Relaxed structures: P63/mmc Ti2InN(0001) on P-6m2 WN(0001)

12 cells of Ti2InN(0001) on 13 of WN(0001), with [01-10] along [7-5-20]; the film is strained by −3.4% and −3.4% in the plane and +2.3% along its normal. The learned potential PET-MAD placed the film on the substrate, for up to three pairs of terminations. DFT then relaxed up to 6 Å on each side of the interface, with the rest of the substrate held and the rest of the film rigid, and the same atoms of each slab alone.

The interface (24 In, 76 N, 48 Ti and 52 W atoms), relaxed in r2SCAN+rVV10:
200
Lattice="-2.8449 9.855 0 -7.1122 -7.3912 0 0 0 38.4" pbc="T T F"
N -7.106 -5.744 7.179
N -5.683 -3.28 7.179
N -7.106 -0.817 7.179
N -4.261 -0.817 7.179
N -1.416 -0.817 7.179
N -8.528 1.647 7.179
N -5.683 1.647 7.179
N -2.838 1.647 7.179
N -7.106 4.111 7.179
N -4.261 4.111 7.179
N -1.416 4.111 7.179
N -5.683 6.575 7.179
N -2.838 6.575 7.179
W -5.684 -4.923 8.309
W -7.107 -2.46 8.309
W -4.262 -2.46 8.309
W -8.529 0.004 8.309
W -5.684 0.004 8.309
W -2.84 0.004 8.309
W -9.952 2.468 8.309
W -7.107 2.468 8.309
W -4.262 2.468 8.309
W -1.417 2.468 8.309
W -5.684 4.932 8.309
W -2.84 4.932 8.309
W -4.262 7.395 8.309
N -7.11 -5.746 9.847
N -5.687 -3.283 9.847
N -7.11 -0.819 9.847
N -4.265 -0.819 9.847
N -1.42 -0.819 9.847
N -8.532 1.645 9.847
N -5.687 1.645 9.847
N -2.842 1.645 9.847
N -7.11 4.109 9.847
N -4.265 4.109 9.847
N -1.42 4.109 9.847
N -5.687 6.572 9.847
N -2.842 6.572 9.847
W -7.111 -7.389 11.217
W -5.688 -4.925 11.217
W -7.111 -2.462 11.217
W -4.266 -2.462 11.217
W -8.533 0.002 11.217
W -5.688 0.002 11.217
W -2.844 0.002 11.217
W -7.111 2.466 11.217
W -4.266 2.466 11.217
W -1.421 2.466 11.217
W -5.688 4.93 11.217
W -2.844 4.93 11.217
W -4.266 7.393 11.217
N -8.538 1.648 12.648
N -5.69 1.652 12.649
N -2.845 1.653 12.65
N -4.27 4.114 12.647
N -1.419 4.114 12.646
N -7.114 -5.74 12.652
N -5.683 -3.274 12.652
N -7.105 -0.816 12.651
N -4.257 -0.806 12.656
N -1.419 -0.816 12.653
N -7.12 4.112 12.652
N -5.686 6.572 12.656
N -2.836 6.567 12.656
W -5.708 -4.913 14.091
W -7.095 -2.452 14.099
W -4.249 -2.427 14.084
W -8.511 -0.003 14.087
W -5.682 0.028 14.087
W -2.826 0.026 14.094
W -7.128 2.459 14.09
W -4.276 2.481 14.097
W -1.419 2.471 14.092
W -5.716 4.926 14.085
W -2.836 4.914 14.093
W -4.24 7.379 14.079
W -2.844 9.852 14.097
N -5.68 6.584 15.442
N -7.127 -5.765 15.502
N -5.65 -3.223 15.474
N -1.393 -0.859 15.471
N -7.064 -0.802 15.49
N -4.238 -0.728 15.461
N -8.543 1.609 15.485
N -5.719 1.684 15.493
N -2.861 1.689 15.499
N -7.196 4.095 15.457
N -4.325 4.121 15.474
N -1.383 4.115 15.494
N -2.78 6.517 15.457
W -4.144 -2.322 16.926
W -5.846 4.965 16.913
W -4.195 7.254 16.922
W -5.787 -4.847 16.97
W -7.023 -2.436 17.012
W -8.484 -0.084 16.974
W -5.627 0.089 16.971
W -2.73 0.075 16.976
W -7.216 2.485 16.976
W -4.329 2.537 17.011
W -1.418 2.478 16.964
W -2.845 4.812 16.967
W -2.868 9.794 17.012
Ti -6.684 -0.833 19.339
Ti -3.903 -0.018 19.339
Ti -8.783 1.268 19.337
Ti -5.913 2.028 19.339
Ti -8.017 4.026 19.342
Ti -2.346 5.848 19.34
Ti -7.377 -3.725 19.379
Ti -4.587 -2.987 19.353
Ti -0.986 0.85 19.381
Ti -3.06 2.875 19.377
Ti -5.102 4.922 19.354
Ti -4.591 7.91 19.355
N -5.028 -1.283 20.521
N -7.127 0.823 20.521
N -6.356 3.687 20.518
N -5.707 6.566 20.49
N -2.887 7.446 20.523
N -5.718 -4.162 20.575
N -7.844 -2.061 20.56
N -2.189 -0.374 20.573
N -4.269 1.64 20.557
N -1.437 2.464 20.622
N -9.268 2.883 20.565
N -3.517 4.534 20.567
Ti -6.88 -5.354 21.704
Ti -6.184 -2.474 21.693
Ti -3.356 -1.659 21.688
Ti -8.325 -0.393 21.693
Ti -5.475 0.39 21.691
Ti -2.644 1.225 21.705
Ti -7.583 2.466 21.689
Ti -4.746 3.285 21.694
Ti -1.908 4.127 21.702
Ti -6.869 5.324 21.688
Ti -4.049 6.185 21.688
Ti -3.342 9.039 21.694
In -7.367 -3.693 24.111
In -4.522 -2.872 24.111
In -6.656 -0.819 24.111
In -3.811 0.002 24.111
In -0.966 0.823 24.111
In -8.789 1.234 24.111
In -5.944 2.055 24.111
In -3.1 2.877 24.111
In -8.078 4.108 24.111
In -5.233 4.93 24.111
In -2.388 5.751 24.111
In -4.522 7.804 24.111
Ti -6.895 -5.341 26.491
Ti -6.184 -2.467 26.491
Ti -3.339 -1.646 26.491
Ti -8.318 -0.414 26.491
Ti -5.473 0.407 26.491
Ti -2.628 1.229 26.491
Ti -7.607 2.461 26.491
Ti -4.762 3.282 26.491
Ti -1.917 4.103 26.491
Ti -6.895 5.335 26.491
Ti -4.051 6.156 26.491
Ti -3.339 9.03 26.491
N -5.709 -4.11 27.655
N -7.843 -2.057 27.655
N -4.998 -1.236 27.655
N -2.153 -0.415 27.655
N -7.132 0.817 27.655
N -4.287 1.638 27.655
N -1.442 2.46 27.655
N -9.265 2.87 27.655
N -6.421 3.691 27.655
N -3.576 4.513 27.655
N -5.709 6.566 27.655
N -2.865 7.387 27.655
Ti -7.367 -3.702 28.801
Ti -4.523 -2.88 28.801
Ti -6.656 -0.827 28.801
Ti -3.811 -0.006 28.801
Ti -0.966 0.815 28.801
Ti -8.79 1.226 28.801
Ti -5.945 2.047 28.801
Ti -3.1 2.868 28.801
Ti -8.079 4.1 28.801
Ti -5.234 4.921 28.801
Ti -2.389 5.743 28.801
Ti -4.523 7.796 28.801
In -6.892 -5.356 31.279
In -6.181 -2.482 31.279
In -3.336 -1.661 31.279
In -8.315 -0.429 31.279
In -5.47 0.392 31.279
In -2.625 1.214 31.279
In -7.603 2.445 31.279
In -4.758 3.267 31.279
In -1.913 4.088 31.279
In -6.892 5.32 31.279
In -4.047 6.141 31.279
In -3.336 9.015 31.279

The strained slab of P63/mmc Ti2InN(0001) alone (24 In, 24 N and 48 Ti atoms), relaxed in r2SCAN+rVV10:
96
Lattice="-2.8449 9.855 0 -7.1122 -7.3912 0 0 0 25.6" pbc="T T F"
Ti -7.366 -3.701 6.85
Ti -4.521 -2.879 6.85
Ti -6.655 -0.826 6.85
Ti -3.81 -0.005 6.85
Ti -0.965 0.816 6.85
Ti -8.788 1.227 6.85
Ti -5.943 2.048 6.85
Ti -3.099 2.869 6.85
Ti -8.077 4.101 6.85
Ti -5.232 4.922 6.85
Ti -2.387 5.744 6.85
Ti -4.521 7.797 6.85
N -5.702 -4.112 7.994
N -7.836 -2.059 7.994
N -4.991 -1.238 7.994
N -2.146 -0.417 7.994
N -7.124 0.815 7.994
N -4.28 1.636 7.994
N -1.435 2.458 7.994
N -9.258 2.868 7.994
N -6.413 3.689 7.994
N -3.568 4.511 7.994
N -5.702 6.564 7.994
N -2.857 7.385 7.994
Ti -6.887 -5.344 9.145
Ti -6.175 -2.47 9.145
Ti -3.33 -1.649 9.145
Ti -8.309 -0.417 9.145
Ti -5.464 0.405 9.145
Ti -2.619 1.226 9.145
Ti -7.598 2.458 9.145
Ti -4.753 3.279 9.145
Ti -1.908 4.1 9.145
Ti -6.887 5.332 9.145
Ti -4.042 6.153 9.145
Ti -3.331 9.027 9.145
In -7.364 -3.698 11.563
In -4.52 -2.877 11.563
In -6.653 -0.824 11.563
In -3.808 -0.002 11.563
In -0.964 0.819 11.563
In -8.787 1.229 11.563
In -5.942 2.051 11.563
In -3.097 2.872 11.563
In -8.076 4.104 11.563
In -5.231 4.925 11.563
In -2.386 5.746 11.563
In -4.52 7.8 11.563
Ti -6.893 -5.346 13.943
Ti -6.182 -2.471 13.943
Ti -3.337 -1.65 13.943
Ti -8.315 -0.418 13.943
Ti -5.471 0.403 13.943
Ti -2.626 1.224 13.943
Ti -7.604 2.456 13.943
Ti -4.759 3.277 13.943
Ti -1.915 4.099 13.943
Ti -6.893 5.33 13.943
Ti -4.048 6.152 13.943
Ti -3.337 9.026 13.943
N -5.707 -4.115 15.106
N -7.841 -2.062 15.106
N -4.996 -1.24 15.106
N -2.151 -0.419 15.106
N -7.13 0.813 15.106
N -4.285 1.634 15.106
N -1.44 2.455 15.106
N -9.263 2.866 15.106
N -6.418 3.687 15.106
N -3.573 4.508 15.106
N -5.707 6.561 15.106
N -2.862 7.383 15.106
Ti -7.365 -3.706 16.253
Ti -4.52 -2.885 16.253
Ti -6.654 -0.832 16.253
Ti -3.809 -0.011 16.253
Ti -0.964 0.811 16.253
Ti -8.787 1.221 16.253
Ti -5.943 2.042 16.253
Ti -3.098 2.864 16.253
Ti -8.076 4.096 16.253
Ti -5.231 4.917 16.253
Ti -2.386 5.738 16.253
Ti -4.52 7.791 16.253
In -6.89 -5.361 18.731
In -6.178 -2.487 18.731
In -3.333 -1.665 18.731
In -8.312 -0.433 18.731
In -5.467 0.388 18.731
In -2.622 1.209 18.731
In -7.601 2.441 18.731
In -4.756 3.262 18.731
In -1.911 4.083 18.731
In -6.89 5.315 18.731
In -4.045 6.137 18.731
In -3.333 9.011 18.731

The interface (24 In, 76 N, 48 Ti and 52 W atoms), relaxed in r2SCAN+rVV10:
200
Lattice="-2.8449 9.855 0 -7.1122 -7.3912 0 0 0 38.4" pbc="T T F"
W -7.106 -7.385 7.529
W -5.683 -4.921 7.529
W -7.106 -2.457 7.529
W -4.261 -2.457 7.529
W -8.528 0.006 7.529
W -5.683 0.006 7.529
W -2.838 0.006 7.529
W -7.106 2.47 7.529
W -4.261 2.47 7.529
W -1.416 2.47 7.529
W -5.683 4.934 7.529
W -2.838 4.934 7.529
W -4.261 7.398 7.529
N -7.104 -5.744 8.956
N -5.682 -3.28 8.956
N -7.104 -0.817 8.956
N -4.26 -0.817 8.956
N -1.415 -0.817 8.956
N -8.527 1.647 8.956
N -5.682 1.647 8.956
N -2.837 1.647 8.956
N -7.104 4.111 8.956
N -4.26 4.111 8.956
N -1.415 4.111 8.956
N -5.682 6.575 8.956
N -2.837 6.575 8.956
W -5.681 -4.923 10.331
W -7.103 -2.459 10.331
W -4.258 -2.459 10.331
W -8.526 0.005 10.331
W -5.681 0.005 10.331
W -2.836 0.005 10.331
W -9.948 2.469 10.331
W -7.103 2.469 10.331
W -4.258 2.469 10.331
W -1.414 2.469 10.331
W -5.681 4.932 10.331
W -2.836 4.932 10.331
W -4.258 7.396 10.331
N -7.109 -5.747 11.78
N -5.686 -3.283 11.78
N -7.109 -0.82 11.78
N -4.264 -0.82 11.78
N -1.419 -0.82 11.78
N -8.531 1.644 11.78
N -5.686 1.644 11.78
N -2.841 1.644 11.78
N -7.109 4.108 11.78
N -4.264 4.108 11.78
N -1.419 4.108 11.78
N -5.686 6.572 11.78
N -2.841 6.572 11.78
W -5.677 -4.924 13.217
W -7.108 -2.461 13.217
W -4.267 -2.453 13.203
W -8.518 0.013 13.215
W -5.684 0.023 13.213
W -2.83 0.019 13.204
W -9.933 2.476 13.207
W -7.098 2.476 13.24
W -4.265 2.476 13.218
W -1.407 2.483 13.213
W -5.688 4.928 13.21
W -2.825 4.933 13.216
W -4.25 7.397 13.202
N -4.249 -0.776 14.646
N -1.371 -0.803 14.643
N -5.678 6.576 14.64
N -7.069 -5.724 14.672
N -5.688 -3.259 14.662
N -7.096 -0.793 14.67
N -8.482 1.658 14.702
N -5.669 1.682 14.706
N -2.803 1.681 14.67
N -7.099 4.115 14.699
N -4.244 4.109 14.667
N -1.397 4.12 14.669
N -2.811 6.568 14.657
W -4.26 -2.425 16.048
W -4.246 7.384 16.046
W -5.677 -4.885 16.105
W -7.102 -2.422 16.099
W -8.52 -0.011 16.102
W -5.663 0.04 16.09
W -2.793 0.026 16.052
W -9.907 2.468 16.082
W -4.216 2.479 16.109
W -1.365 2.475 16.098
W -5.687 4.935 16.082
W -2.838 4.917 16.093
W -7.085 2.48 16.16
N -4.204 -0.763 17.277
N -1.37 -0.843 17.266
N -5.71 6.603 17.265
N -7.049 -5.75 17.388
N -5.699 -3.184 17.374
N -7.084 -0.78 17.389
N -8.522 1.574 17.443
N -2.726 1.651 17.376
N -4.277 4.112 17.383
N -7.146 4.176 17.441
N -2.867 6.508 17.358
N -5.589 1.686 17.465
N -1.403 4.116 17.469
Ti -7.309 -2.167 18.981
Ti -6.651 0.725 18.983
Ti -1.064 2.464 18.975
Ti -8.844 2.891 18.99
Ti -5.87 3.684 18.984
Ti -3.004 4.581 18.982
Ti -5.216 -4.21 19.06
Ti -4.503 -1.328 19.138
Ti -3.854 1.645 19.061
Ti -2.322 7.413 19.069
Ti -1.72 -0.411 19.154
Ti -5.177 6.572 19.155
N -7.12 2.438 20.103
N -6.431 -5.34 20.209
N -7.835 -0.466 20.206
N -5.007 0.358 20.196
N -4.241 3.267 20.201
N -6.375 5.301 20.201
N -2.862 9.041 20.206
N -5.708 -2.53 20.257
N -2.853 -1.672 20.284
N -2.164 1.23 20.257
N -1.425 4.081 20.26
N -3.525 6.144 20.25
Ti -5.498 2.018 21.349
Ti -7.561 4.047 21.348
Ti -6.875 -3.742 21.365
Ti -4.029 -2.932 21.395
Ti -6.188 -0.841 21.362
Ti -3.361 -0.022 21.395
Ti -0.465 0.811 21.365
Ti -8.287 1.244 21.352
Ti -2.635 2.849 21.363
Ti -4.739 4.877 21.362
Ti -1.889 5.741 21.366
Ti -4.013 7.795 21.399
In -5.223 -4.132 23.789
In -7.357 -2.079 23.789
In -4.512 -1.258 23.789
In -1.667 -0.436 23.789
In -6.646 0.796 23.789
In -3.801 1.617 23.789
In -0.956 2.438 23.789
In -8.779 2.849 23.789
In -5.934 3.67 23.789
In -3.09 4.491 23.789
In -5.223 6.544 23.789
In -2.378 7.365 23.789
Ti -6.885 -3.727 26.169
Ti -4.04 -2.905 26.169
Ti -6.174 -0.852 26.169
Ti -3.329 -0.031 26.169
Ti -0.484 0.79 26.169
Ti -8.308 1.201 26.169
Ti -5.463 2.022 26.169
Ti -2.618 2.843 26.169
Ti -7.597 4.075 26.169
Ti -4.752 4.896 26.169
Ti -1.907 5.718 26.169
Ti -4.04 7.771 26.169
N -6.411 -5.37 27.332
N -5.699 -2.496 27.332
N -2.854 -1.674 27.332
N -7.833 -0.442 27.332
N -4.988 0.379 27.332
N -2.143 1.2 27.332
N -7.122 2.432 27.332
N -4.277 3.253 27.332
N -1.432 4.074 27.332
N -6.411 5.306 27.332
N -3.566 6.128 27.332
N -2.854 9.002 27.332
Ti -5.224 -4.14 28.479
Ti -7.357 -2.087 28.479
Ti -4.513 -1.266 28.479
Ti -1.668 -0.445 28.479
Ti -6.646 0.787 28.479
Ti -3.801 1.609 28.479
Ti -0.956 2.43 28.479
Ti -8.78 2.84 28.479
Ti -5.935 3.662 28.479
Ti -3.09 4.483 28.479
Ti -5.224 6.536 28.479
Ti -2.379 7.357 28.479
In -6.882 -3.742 30.956
In -4.037 -2.921 30.956
In -6.171 -0.867 30.956
In -3.326 -0.046 30.956
In -0.481 0.775 30.956
In -8.304 1.186 30.956
In -5.46 2.007 30.956
In -2.615 2.828 30.956
In -7.593 4.06 30.956
In -4.748 4.881 30.956
In -1.903 5.703 30.956
In -4.037 7.756 30.956
